Relaxed surfaces of TiHf3N4 (Pm-3m)

Miller indices refer to the conventional cell with roughly a = 4.4 Å. A slab's termination, or an adsorbate's site, needn't be the most stable one. Unless it was free, the lattice is the bulk crystal's, which may come from another functional.

A (100) slab (9 Hf, 12 N and 3 Ti atoms), relaxed in PBEsol with the first 8 atoms held:
24
Lattice="4.4435 0 0 0 4.4435 0 0 0 26.1088" pbc="T T F"
Ti 0 0 11.944
N 2.222 0 11.944
N 0 2.222 11.944
Hf 2.222 2.222 11.944
N 0 0 14.165
Hf 2.222 0 14.165
Hf 0 2.222 14.165
N 2.222 2.222 14.165
N 2.222 0 7.465
N 0 2.222 7.465
Hf 2.222 2.222 7.578
Ti 0 0 7.717
N 2.222 2.222 9.696
N 0 0 9.753
Hf 2.222 0 9.752
Hf 0 2.222 9.752
Ti 0 0 16.341
N 2.222 0 16.394
N 0 2.222 16.394
Hf 2.222 2.222 16.362
Hf 2.222 0 18.484
Hf 0 2.222 18.484
N 0 0 18.665
N 2.222 2.222 18.68

A (310) slab (24 Hf, 32 N and 8 Ti atoms), relaxed in PBEsol with the first 24 atoms held:
64
Lattice="4.4435 0 0 0 14.0517 0 0 0 25.5388" pbc="T T F"
Ti 0 1.405 11.013
N 2.222 1.405 11.013
Hf 0 8.431 11.013
N 2.222 8.431 11.013
N 0 6.323 11.716
Hf 2.222 6.323 11.716
N 0 13.349 11.716
Hf 2.222 13.349 11.716
Hf 0 4.216 12.418
N 2.222 4.216 12.418
Ti 0 11.241 12.418
N 2.222 11.241 12.418
N 0 2.108 13.121
Hf 2.222 2.108 13.121
N 0 9.134 13.121
Hf 2.222 9.134 13.121
Hf 0 0 13.823
N 2.222 0 13.823
Ti 0 7.026 13.823
N 2.222 7.026 13.823
N 0 4.918 14.526
Hf 2.222 4.918 14.526
N 0 11.944 14.526
Hf 2.222 11.944 14.526
N 0 4.864 7.519
N 0 11.721 7.51
Hf 2.222 4.853 7.639
Hf 2.222 11.735 7.592
N 2.222 2.845 8.15
N 2.222 9.83 8.203
Hf 0 2.856 8.342
Ti 0 9.853 8.446
N 0 0.744 8.893
N 0 7.778 8.856
Hf 2.222 0.801 8.99
Hf 2.222 7.821 8.954
Ti 0 5.816 9.467
Hf 0 12.726 9.522
N 2.222 12.657 9.53
N 2.222 5.644 9.568
N 0 3.538 10.319
Hf 2.222 3.532 10.343
N 0 10.589 10.364
Hf 2.222 10.564 10.356
Ti 0 2.804 15.211
N 2.222 2.778 15.233
Hf 0 9.832 15.199
N 2.222 9.822 15.244
Hf 2.222 0.604 16.036
N 0 0.675 15.996
N 0 7.704 15.974
Hf 2.222 7.654 16.056
Hf 0 5.521 16.543
Ti 0 12.505 16.492
N 2.222 12.628 16.642
N 2.222 5.596 16.673
Hf 2.222 3.485 17.203
Hf 2.222 10.569 17.254
N 0 3.51 17.392
N 0 10.61 17.38
Ti 0 8.681 17.788
Hf 0 1.53 17.913
N 2.222 8.581 17.995
N 2.222 1.498 18.068
